Relaxed structures from a DFT study of these cases:
- a Si dangling bond (backed by three O) with As in place of the Si near the interface of SiO2 on Si(001)
- a Si dangling bond (backed by three O) near the interface of SiO2 on Si(001)

They can include metastable forms and reference structures, such as a clean host or a free molecule. Learned potentials proposed many of the starting structures, and made any amorphous part.

A periodic cell (AsH5O86Si165, charge -2), relaxed in r2SCAN:
257
Lattice="12.1738 0 0 0 12.1738 0 -0.3008 0.1299 29.8115" pbc="T T T"
O 5.973 6.068 0.084
Si 9.356 11.252 0.118
O 3.807 1.394 0.185
Si 2.452 8.953 0.409
Si 2.261 0.923 0.541
O 10.413 10.087 0.471
Si 4.486 5.556 0.644
Si 11.729 7.679 0.63
Si 7.111 10.574 0.634
Si 5.28 1.924 0.698
Si 11.903 3.905 0.73
Si 7.454 6.614 0.682
Si 9.554 3.286 0.886
O 9.888 0.315 0.997
Si 2.318 10.985 1.681
Si 3.517 7.345 1.822
Si 6.108 0.088 1.928
Si 1.119 2.435 1.946
Si 7.197 8.593 1.928
Si 10.908 9.431 1.923
Si 8.412 4.964 2.04
Si 12.104 5.868 1.974
Si 4.82 3.739 2.07
Si 9.661 1.401 2.212
Si 4.167 11.564 3.147
Si 5.322 8.012 3.239
Si 0.509 10.42 3.161
Si 2.918 3.139 3.313
Si 1.758 6.646 3.252
Si 9.036 9.096 3.326
Si 7.807 0.694 3.431
Si 11.579 1.79 3.446
Si 6.64 4.29 3.414
Si 10.251 5.555 3.384
Si 1.122 8.552 4.541
Si 3.544 1.224 4.568
Si 5.991 6.187 4.648
Si 4.751 9.806 4.634
Si 10.881 3.682 4.695
Si 2.363 4.921 4.72
Si 8.437 10.965 4.67
Si 12.124 12.115 4.721
Si 7.205 2.485 4.793
Si 9.649 7.346 4.756
Si 1.777 0.614 6.022
Si 5.334 1.835 6.029
Si 4.198 5.533 6.042
Si 11.52 7.976 6.02
Si 2.928 9.157 5.978
Si 6.592 10.37 6.018
Si 10.259 11.561 6.049
Si 9.065 3.078 6.082
Si 0.525 4.31 6.055
Si 7.8 6.737 6.065
Si 9.667 1.233 7.401
Si 1.145 2.458 7.374
Si 4.776 3.682 7.378
Si 8.431 4.907 7.418
Si -0.073 6.143 7.392
Si 3.567 7.358 7.376
Si 7.203 8.564 7.409
Si 10.877 9.759 7.422
Si 2.358 10.969 7.377
Si 5.989 12.198 7.381
Si 7.823 0.64 8.742
Si 2.958 3.081 8.745
Si 1.75 6.733 8.749
Si 4.17 11.578 8.747
Si 11.492 1.862 8.751
Si 6.598 4.276 8.758
Si 10.272 5.524 8.754
Si 5.387 7.938 8.767
Si 9.039 9.147 8.777
Si 0.531 10.397 8.76
Si -0.074 0.056 10.125
Si 3.563 1.249 10.104
Si 7.231 2.464 10.123
Si 10.897 3.699 10.115
Si 2.369 4.906 10.118
Si 5.986 6.096 10.142
Si 9.636 7.307 10.142
Si 1.122 8.553 10.101
Si 4.783 9.768 10.122
Si 8.436 10.998 10.111
Si 1.748 0.664 11.491
Si 5.392 1.848 11.457
Si 9.061 3.106 11.472
Si 0.566 4.279 11.479
Si 4.168 5.498 11.527
Si 7.813 6.679 11.515
Si 11.478 7.927 11.463
Si 2.95 9.14 11.453
Si 6.608 10.397 11.469
Si 10.261 11.625 11.463
Si 9.682 1.299 12.826
Si -0.034 6.106 12.82
Si 7.185 8.549 12.795
Si 10.832 9.766 12.78
Si 2.333 10.964 12.779
Si 5.999 12.225 12.835
Si 1.186 2.487 12.901
Si 4.804 3.642 12.853
Si 8.447 4.869 12.927
Si 3.533 7.347 12.864
Si 8.987 9.196 14.136
Si 0.499 10.325 14.107
Si 4.143 11.553 14.143
Si 7.834 0.745 14.174
Si 11.498 1.898 14.227
Si 10.356 5.516 14.205
Si 5.373 7.98 14.182
Si 3.051 3.009 14.3
Si 6.576 4.228 14.286
Si 1.736 6.697 14.267
Si -0.101 12.152 15.438
Si 5.98 6.164 15.507
Si 9.721 7.405 15.461
Si 8.371 11.065 15.453
Si 3.588 1.103 15.643
Si 10.92 3.71 15.643
Si 2.504 4.891 15.614
Si 1.052 8.547 15.577
Si 4.774 9.786 15.571
Si 7.156 2.392 15.754
Si 7.944 6.585 16.673
Si 10.278 11.438 16.738
Si 1.776 0.097 16.82
Si 2.83 9.361 16.837
Si 6.442 10.93 16.792
Si 8.889 3.554 16.892
Si 0.677 4.316 16.924
Si 11.252 8.474 16.905
Si 5.547 1.049 17.001
Si 4.306 5.573 17.031
O 8.293 5.063 17.178
O 10.737 9.966 17.308
O 2.322 10.822 17.375
O 0.39 5.77 17.613
H 4.802 4.371 17.77
H 10.03 0.152 17.907
O 7.841 7.608 17.95
O 1.264 0.757 18.23
O 1.031 3.357 18.212
O 3.065 8.438 18.197
O 6.892 10.157 18.194
O 9.241 3.098 18.439
O 11.357 7.848 18.421
Si 4.138 7.304 18.663
Si 11.705 6.342 18.845
Si 7.023 8.675 18.83
O 10.356 5.482 19.014
O 5.53 8.078 19
Si 1.576 2.099 19.052
Si 4.611 1.366 19.19
O 3.185 2.189 19.269
Si 9.661 4.152 19.599
O 4.389 12.029 19.804
O 5.616 2.187 20.175
O 0.412 6.303 20.185
O 3.706 6.727 20.155
O 7.82 8.815 20.233
O 0.777 1.979 20.464
O 10.752 3.431 20.519
O 8.387 4.627 20.45
O 6.062 5.727 20.817
As 3.171 11.333 20.93
O 10.578 0.882 21.145
O 7.983 1.474 21.068
H 2.43 7.876 21.085
O 8.712 11.15 21.139
Si 11.528 2.206 21.191
Si 4.702 6.376 21.406
Si 6.531 2.034 21.494
Si 7.258 4.919 21.539
Si 8.117 9.702 21.547
Si 9.094 0.452 21.648
Si 0.541 6.928 21.66
O 1.729 8.022 21.734
O 4.214 10.153 21.725
O 6.718 3.511 22.14
O 11.333 7.65 22.065
O 3.24 0.416 22.172
O 5.06 7.726 22.21
O 3.998 5.265 22.345
O 6.733 9.826 22.361
O 9.207 9.037 22.521
O 5.823 1.053 22.585
O 0.785 5.665 22.645
Si 5.233 9.286 22.61
O 11.771 2.645 22.732
O 7.77 5.837 22.775
Si 4.302 1.127 23.162
O 3.906 2.692 23.163
O 9.963 4.569 23.209
Si 10.396 8.234 23.228
O 9.006 0.554 23.265
Si 3.877 4.234 23.587
Si 10.995 3.508 23.86
Si 8.949 5.648 23.867
O 9.739 7.034 24.105
Si 1.075 5.3 24.183
O 11.291 9.146 24.231
O 4.974 9.437 24.212
O 2.453 4.489 24.297
O 11.277 0.227 24.458
O 4.218 0.428 24.63
Si 9.831 0.934 24.593
O -0.097 4.323 24.743
O 5.044 4.508 24.683
O 10.092 2.52 24.763
O 1.675 11.973 24.945
O 1.137 6.666 25.026
O 4.798 7.049 25.125
O 8.382 5.11 25.27
Si 5.429 8.501 25.458
O 7.056 8.484 25.6
Si 0.206 12.152 25.602
Si 3.074 12.259 25.728
Si 11.172 9.372 25.842
O 9.046 0.437 25.889
Si 4.94 5.619 25.86
O 9.578 9.415 26.091
O -0.258 10.749 26.305
O 0.312 1.317 26.549
Si 1.116 7.368 26.482
O 2.26 8.513 26.497
O 11.861 8.129 26.636
Si 8.063 9.255 26.622
O 2.904 1.381 26.694
Si 7.74 5.072 26.749
O 6.274 5.752 26.747
O 3.312 10.989 26.693
O 3.665 5.254 26.758
O 7.445 10.744 26.803
O 4.814 8.959 26.888
O 7.436 3.549 27.172
Si 8.262 12.089 27.184
Si 3.318 9.474 27.256
Si 1.562 1.915 27.448
O 1.759 3.537 27.597
O 1.374 6.193 27.582
O 7.25 1.034 27.738
Si 2.474 4.998 27.814
O 8.725 5.872 27.756
O 8.157 8.461 28.019
Si 7.266 2.512 28.398
O 9.31 11.724 28.354
Si 8.731 7.146 28.804
O 3.005 9.395 28.837
O 1.277 1.192 28.865
H -0.17 4.267 29.129
O 5.87 2.608 29.223
H 6.037 10.501 29.189
O 8.545 2.794 29.331
O 3.16 5.154 29.268
O 10.267 7.428 29.304
O 0.663 8.456 29.785

A periodic cell (AsH5O86Si165), relaxed in r2SCAN:
257
Lattice="12.1738 0 0 0 12.1738 0 -0.3008 0.1299 29.8115" pbc="T T T"
O 0.975 8.329 0.001
O 5.98 6.068 0.103
Si 9.367 11.251 0.109
O 3.821 1.389 0.212
Si 2.469 8.955 0.404
Si 2.271 0.922 0.533
O 10.426 10.091 0.476
Si 4.49 5.55 0.638
Si 11.737 7.679 0.634
Si 7.122 10.566 0.628
Si 5.298 1.923 0.701
Si 11.915 3.911 0.729
Si 7.467 6.616 0.674
Si 9.568 3.284 0.893
O 9.885 0.306 1.011
Si 2.33 10.984 1.683
Si 3.526 7.341 1.821
Si 6.122 0.08 1.925
Si 1.123 2.433 1.942
Si 7.21 8.589 1.932
Si 10.915 9.434 1.922
Si 8.42 4.965 2.037
Si 12.109 5.869 1.984
Si 4.828 3.737 2.073
Si 9.669 1.395 2.219
Si 4.18 11.562 3.148
Si 5.331 8.01 3.241
Si 0.521 10.419 3.165
Si 2.923 3.14 3.314
Si 1.772 6.642 3.259
Si 9.046 9.095 3.33
Si 7.811 0.69 3.435
Si 11.589 1.783 3.447
Si 6.649 4.285 3.413
Si 10.254 5.556 3.387
Si 1.129 8.551 4.543
Si 3.55 1.221 4.564
Si 5.997 6.18 4.644
Si 4.756 9.804 4.63
Si 10.882 3.679 4.694
Si 2.369 4.918 4.723
Si 8.447 10.962 4.671
Si -0.044 12.111 4.724
Si 7.209 2.482 4.791
Si 9.656 7.344 4.76
Si 1.783 0.611 6.021
Si 5.335 1.836 6.023
Si 0.525 4.308 6.048
Si 4.205 5.53 6.041
Si 11.526 7.973 6.021
Si 2.933 9.158 5.974
Si 6.598 10.37 6.013
Si 10.265 11.559 6.049
Si 9.069 3.074 6.081
Si 7.804 6.738 6.061
Si 9.671 1.23 7.401
Si 1.145 2.456 7.371
Si 4.778 3.678 7.385
Si 8.431 4.905 7.415
Si -0.072 6.137 7.393
Si 3.568 7.355 7.38
Si 7.207 8.561 7.412
Si 10.881 9.757 7.421
Si 2.36 10.967 7.384
Si 5.987 12.196 7.382
Si 7.823 0.64 8.738
Si 11.495 1.859 8.747
Si 2.957 3.08 8.744
Si 6.601 4.274 8.761
Si 10.271 5.524 8.752
Si 1.754 6.728 8.751
Si 5.389 7.94 8.77
Si 9.044 9.146 8.775
Si 0.532 10.395 8.761
Si 4.173 11.574 8.752
Si -0.075 0.054 10.122
Si 3.561 1.247 10.096
Si 7.232 2.46 10.118
Si 10.896 3.695 10.11
Si 2.371 4.901 10.116
Si 5.985 6.095 10.136
Si 9.636 7.307 10.14
Si 1.123 8.55 10.098
Si 4.784 9.766 10.122
Si 8.434 10.998 10.105
Si 2.947 9.138 11.449
Si 1.745 0.662 11.488
Si 5.39 1.847 11.452
Si 9.061 3.105 11.472
Si 0.565 4.279 11.478
Si 4.168 5.497 11.525
Si 7.813 6.681 11.512
Si 11.478 7.928 11.464
Si 6.609 10.397 11.468
Si 10.258 11.626 11.461
Si 9.678 1.298 12.826
Si -0.037 6.103 12.818
Si 7.186 8.55 12.797
Si 10.83 9.768 12.776
Si 2.33 10.962 12.776
Si 5.993 12.224 12.835
Si 1.184 2.485 12.898
Si 4.805 3.64 12.857
Si 8.442 4.868 12.924
Si 3.53 7.349 12.862
Si 8.988 9.198 14.13
Si 0.498 10.326 14.099
Si 4.138 11.553 14.14
Si 7.827 0.749 14.166
Si 11.493 1.903 14.218
Si 10.351 5.514 14.194
Si 5.371 7.98 14.177
Si 3.048 3.013 14.294
Si 6.576 4.229 14.288
Si 1.734 6.698 14.259
Si 8.366 11.068 15.445
Si -0.102 12.156 15.429
Si 5.973 6.167 15.505
Si 9.716 7.403 15.45
Si 3.589 1.102 15.636
Si 10.917 3.712 15.642
Si 2.502 4.892 15.612
Si 1.048 8.547 15.571
Si 4.773 9.785 15.563
Si 7.148 2.393 15.754
Si 7.94 6.593 16.67
Si 10.276 11.441 16.732
Si 1.774 0.105 16.819
Si 2.828 9.354 16.832
Si 6.441 10.931 16.791
Si 8.885 3.553 16.898
Si 0.674 4.325 16.93
Si 11.248 8.465 16.902
Si 5.538 1.054 17.006
Si 4.301 5.575 17.033
O 8.285 5.063 17.144
O 10.731 9.961 17.271
O 2.32 10.823 17.341
O 0.39 5.782 17.601
H 4.792 4.352 17.737
H 10.031 0.156 17.9
O 7.846 7.621 17.935
O 1.266 0.761 18.223
O 1.028 3.352 18.196
O 3.063 8.429 18.182
O 6.895 10.161 18.184
O 9.23 3.101 18.438
O 11.348 7.848 18.413
Si 4.14 7.306 18.671
Si 11.702 6.341 18.846
Si 7.028 8.681 18.833
O 10.357 5.473 18.986
O 5.533 8.084 18.976
Si 1.578 2.102 19.054
Si 4.605 1.361 19.205
O 3.188 2.199 19.249
Si 9.664 4.152 19.604
O 4.365 12.021 19.788
O 5.62 2.177 20.174
O 0.408 6.302 20.181
O 3.715 6.729 20.155
O 7.824 8.821 20.228
O 8.394 4.637 20.449
O 0.784 1.982 20.461
O 10.766 3.432 20.505
O 6.07 5.734 20.812
As 3.162 11.328 20.95
O 10.583 0.884 21.137
O 7.991 1.478 21.062
H 2.432 7.886 21.09
O 8.717 11.154 21.133
Si 11.532 2.206 21.193
Si 4.71 6.377 21.412
Si 6.539 2.034 21.496
Si 7.263 4.924 21.54
Si 8.123 9.708 21.549
Si 9.1 0.454 21.646
Si 0.542 6.932 21.66
O 1.718 8.039 21.72
O 4.219 10.154 21.727
O 6.72 3.514 22.132
O 11.33 7.645 22.061
O 3.252 0.424 22.17
O 5.063 7.73 22.209
O 4.008 5.264 22.347
O 6.737 9.831 22.356
O 9.211 9.04 22.52
O 5.834 1.052 22.586
O 0.802 5.672 22.641
Si 5.239 9.289 22.615
O 11.775 2.65 22.729
O 7.772 5.838 22.778
Si 4.314 1.131 23.166
O 3.918 2.694 23.165
O 9.97 4.573 23.205
Si 10.4 8.235 23.228
O 9.014 0.56 23.262
Si 3.886 4.234 23.591
Si 11.001 3.513 23.86
Si 8.956 5.651 23.866
O 9.741 7.038 24.108
Si 1.086 5.303 24.18
O 11.298 9.144 24.23
O 4.984 9.437 24.217
O 2.463 4.492 24.301
O 11.28 0.228 24.462
O 4.227 0.428 24.633
Si 9.837 0.94 24.591
O -0.088 4.328 24.739
O 5.054 4.509 24.688
O 10.1 2.525 24.763
O 1.682 11.979 24.946
O 1.148 6.667 25.028
O 4.807 7.05 25.136
O 8.393 5.109 25.272
Si 5.438 8.502 25.463
O 7.065 8.483 25.61
Si 0.212 12.152 25.601
Si 3.081 12.263 25.728
Si 11.182 9.372 25.84
O 9.046 0.448 25.888
Si 4.951 5.618 25.864
O 9.588 9.42 26.097
O -0.247 10.748 26.306
Si 1.122 7.37 26.481
O 2.265 8.515 26.507
O 0.315 1.314 26.555
O 11.867 8.129 26.641
Si 8.074 9.259 26.622
O 2.912 1.385 26.698
Si 7.752 5.071 26.747
O 3.315 10.997 26.701
O 3.68 5.25 26.772
O 6.285 5.745 26.757
O 7.453 10.745 26.816
O 4.823 8.965 26.894
O 7.46 3.548 27.184
Si 8.271 12.092 27.181
Si 3.327 9.479 27.252
Si 1.567 1.918 27.441
O 1.76 3.538 27.608
O 1.383 6.197 27.59
O 7.263 1.03 27.761
Si 2.479 4.998 27.812
O 8.737 5.87 27.763
O 8.173 8.469 28.027
Si 7.285 2.512 28.404
O 9.324 11.73 28.355
Si 8.743 7.149 28.794
O 3.018 9.4 28.842
O 1.288 1.197 28.869
H -0.159 4.281 29.132
O 5.895 2.615 29.244
H 6.033 10.481 29.197
O 8.564 2.79 29.347
O 3.159 5.148 29.278
O 10.273 7.421 29.323

A periodic cell (AsH5O86Si165), relaxed in HSE06:
257
Lattice="12.1738 0 0 0 12.1738 0 -0.3008 0.1299 29.8115" pbc="T T T"
O 0.972 8.331 0.035
O 5.984 6.08 0.133
Si 9.373 11.264 0.133
O 3.827 1.378 0.252
Si 2.465 8.958 0.42
O 10.436 10.116 0.514
Si 2.275 0.922 0.563
Si 4.493 5.558 0.649
Si 5.305 1.918 0.723
Si 7.469 6.624 0.699
Si 11.731 7.686 0.658
Si 7.132 10.572 0.657
Si 11.913 3.914 0.767
Si 9.568 3.296 0.929
O 9.871 0.329 1.024
Si 2.332 10.984 1.707
Si 3.525 7.345 1.835
Si 10.917 9.441 1.948
Si 6.124 0.079 1.952
Si 1.124 2.434 1.969
Si 12.107 5.877 2.008
Si 7.212 8.595 1.957
Si 4.829 3.741 2.081
Si 8.42 4.976 2.065
Si 9.665 1.403 2.242
Si 0.525 10.419 3.187
Si 4.182 11.56 3.166
Si 2.927 3.144 3.328
Si 1.774 6.646 3.274
Si 5.329 8.013 3.255
Si 6.646 4.288 3.427
Si 10.255 5.562 3.409
Si 9.047 9.096 3.351
Si 7.811 0.691 3.458
Si 11.59 1.782 3.464
Si 3.551 1.224 4.573
Si 1.133 8.551 4.558
Si 4.756 9.805 4.645
Si 10.882 3.68 4.704
Si 2.37 4.92 4.734
Si 5.995 6.183 4.654
Si 8.447 10.963 4.687
Si -0.044 12.111 4.74
Si 7.207 2.486 4.804
Si 9.657 7.348 4.78
Si 1.785 0.613 6.028
Si 5.333 1.837 6.031
Si 4.205 5.532 6.049
Si 11.529 7.975 6.032
Si 2.934 9.159 5.986
Si 6.598 10.37 6.024
Si 9.069 3.077 6.087
Si 0.525 4.309 6.054
Si 7.802 6.739 6.07
Si 10.265 11.559 6.06
Si 9.67 1.233 7.404
Si 1.144 2.458 7.373
Si 4.777 3.679 7.388
Si 8.43 4.906 7.419
Si -0.071 6.137 7.397
Si 3.568 7.356 7.386
Si 7.205 8.562 7.418
Si 10.882 9.758 7.428
Si 2.359 10.969 7.388
Si 5.986 12.197 7.386
Si 7.822 0.641 8.737
Si 11.494 1.861 8.745
Si 2.957 3.081 8.743
Si 6.601 4.274 8.76
Si 10.271 5.525 8.751
Si 1.753 6.728 8.751
Si 5.388 7.941 8.772
Si 9.043 9.146 8.776
Si 0.532 10.398 8.762
Si 4.172 11.576 8.752
Si -0.077 0.058 10.117
Si 3.56 1.249 10.092
Si 7.231 2.461 10.114
Si 10.895 3.696 10.105
Si 2.37 4.9 10.112
Si 5.985 6.094 10.132
Si 9.635 7.306 10.136
Si 1.121 8.55 10.092
Si 4.783 9.768 10.117
Si 8.434 11 10.1
Si 5.389 1.849 11.444
Si 2.945 9.139 11.438
Si 1.743 0.665 11.479
Si 9.06 3.106 11.462
Si 0.565 4.278 11.469
Si 4.167 5.496 11.517
Si 7.812 6.678 11.504
Si 11.476 7.928 11.454
Si 6.608 10.4 11.458
Si 10.256 11.63 11.452
Si 9.676 1.3 12.815
Si 4.801 3.64 12.845
Si -0.038 6.103 12.803
Si 3.528 7.348 12.846
Si 7.184 8.55 12.778
Si 10.829 9.77 12.761
Si 2.327 10.963 12.76
Si 5.994 12.227 12.822
Si 1.182 2.486 12.888
Si 8.439 4.864 12.913
Si 8.985 9.202 14.106
Si 0.497 10.325 14.081
Si 4.136 11.556 14.117
Si 7.825 0.753 14.153
Si 11.491 1.903 14.204
Si 10.35 5.512 14.176
Si 1.732 6.697 14.239
Si 5.369 7.981 14.153
Si 3.045 3.014 14.283
Si 6.571 4.226 14.274
Si 9.714 7.405 15.418
Si 8.367 11.069 15.423
Si -0.104 12.152 15.409
Si 5.971 6.168 15.48
Si 1.05 8.545 15.548
Si 4.771 9.788 15.53
Si 3.587 1.098 15.614
Si 10.914 3.712 15.625
Si 2.497 4.897 15.595
Si 7.139 2.392 15.74
Si 7.938 6.599 16.638
Si 10.278 11.431 16.71
Si 1.775 0.097 16.794
Si 2.834 9.351 16.804
Si 6.436 10.932 16.758
Si 8.877 3.56 16.875
Si 0.674 4.319 16.914
Si 11.247 8.456 16.87
Si 5.528 1.044 16.989
Si 4.302 5.574 17.005
O 8.284 5.07 17.105
O 10.735 9.951 17.236
O 2.324 10.816 17.308
O 0.386 5.763 17.604
H 4.79 4.347 17.701
H 10.036 0.137 17.883
O 7.847 7.632 17.897
O 3.082 8.423 18.145
O 6.88 10.158 18.147
O 1.271 0.749 18.198
O 1.042 3.33 18.16
O 9.207 3.112 18.416
O 11.338 7.834 18.376
Si 4.152 7.301 18.645
Si 11.689 6.337 18.832
Si 7.03 8.685 18.8
O 5.544 8.072 18.949
Si 1.578 2.087 19.031
O 10.347 5.468 18.977
Si 4.596 1.333 19.201
O 3.186 2.182 19.236
Si 9.653 4.149 19.588
O 4.335 12.006 19.794
O 3.728 6.728 20.13
O 5.624 2.133 20.164
O 0.38 6.316 20.173
O 7.829 8.838 20.19
O 0.77 1.971 20.429
O 8.396 4.633 20.449
O 10.753 3.41 20.472
O 6.082 5.745 20.812
As 3.155 11.321 20.977
O 10.577 0.876 21.137
O 7.986 1.46 21.088
H 2.426 7.881 21.052
O 8.718 11.147 21.143
Si 11.525 2.197 21.169
Si 4.712 6.374 21.394
Si 6.53 2.017 21.495
Si 7.262 4.915 21.536
Si 8.118 9.698 21.528
Si 0.535 6.956 21.642
Si 9.102 0.443 21.66
O 1.71 8.06 21.669
O 4.213 10.155 21.75
O 6.704 3.506 22.104
O 11.334 7.671 22.061
O 3.256 0.416 22.189
O 5.038 7.723 22.206
O 4.012 5.25 22.313
O 6.729 9.805 22.328
O 9.197 9.021 22.498
O 5.824 1.058 22.601
O 0.81 5.706 22.628
Si 5.236 9.276 22.616
O 11.771 2.654 22.699
O 7.767 5.804 22.79
Si 4.307 1.135 23.183
O 3.909 2.695 23.173
O 9.971 4.568 23.207
Si 10.386 8.236 23.221
O 9.034 0.545 23.276
Si 3.888 4.242 23.572
Si 11.011 3.511 23.841
Si 8.957 5.638 23.871
O 9.732 7.032 24.089
Si 1.092 5.319 24.16
O 11.265 9.148 24.234
O 5.005 9.423 24.219
O 2.47 4.516 24.277
O 11.295 0.234 24.484
Si 9.851 0.94 24.602
O 4.221 0.442 24.653
O -0.073 4.329 24.706
O 5.053 4.527 24.664
O 10.12 2.523 24.752
O 1.153 6.67 25.025
O 1.686 11.982 24.97
O 4.806 7.055 25.168
O 8.415 5.108 25.288
Si 5.439 8.506 25.482
O 7.062 8.495 25.646
Si 0.218 12.147 25.626
Si 3.082 12.269 25.75
Si 11.177 9.364 25.845
O 9.064 0.459 25.905
Si 4.954 5.609 25.862
O 9.591 9.406 26.126
O -0.248 10.737 26.308
Si 1.131 7.366 26.477
O 2.266 8.516 26.518
O 0.323 1.297 26.592
O 11.876 8.123 26.633
O 2.914 1.384 26.725
O 6.29 5.728 26.745
Si 8.077 9.267 26.651
O 3.309 11.001 26.719
Si 7.763 5.073 26.758
O 3.694 5.213 26.77
O 7.474 10.759 26.835
O 4.815 8.98 26.902
O 7.475 3.556 27.212
Si 8.293 12.104 27.199
Si 3.319 9.484 27.266
Si 1.572 1.914 27.469
O 1.764 3.534 27.633
O 1.403 6.191 27.576
O 7.291 1.044 27.779
Si 2.493 4.992 27.814
O 8.728 5.888 27.776
O 8.17 8.48 28.057
Si 7.297 2.521 28.43
O 9.333 11.735 28.379
Si 8.74 7.157 28.814
O 1.299 1.203 28.9
O 3.005 9.403 28.854
H -0.166 4.278 29.168
H 6.041 10.487 29.229
O 5.904 2.598 29.266
O 3.174 5.167 29.276
O 8.562 2.817 29.381
O 10.266 7.427 29.352
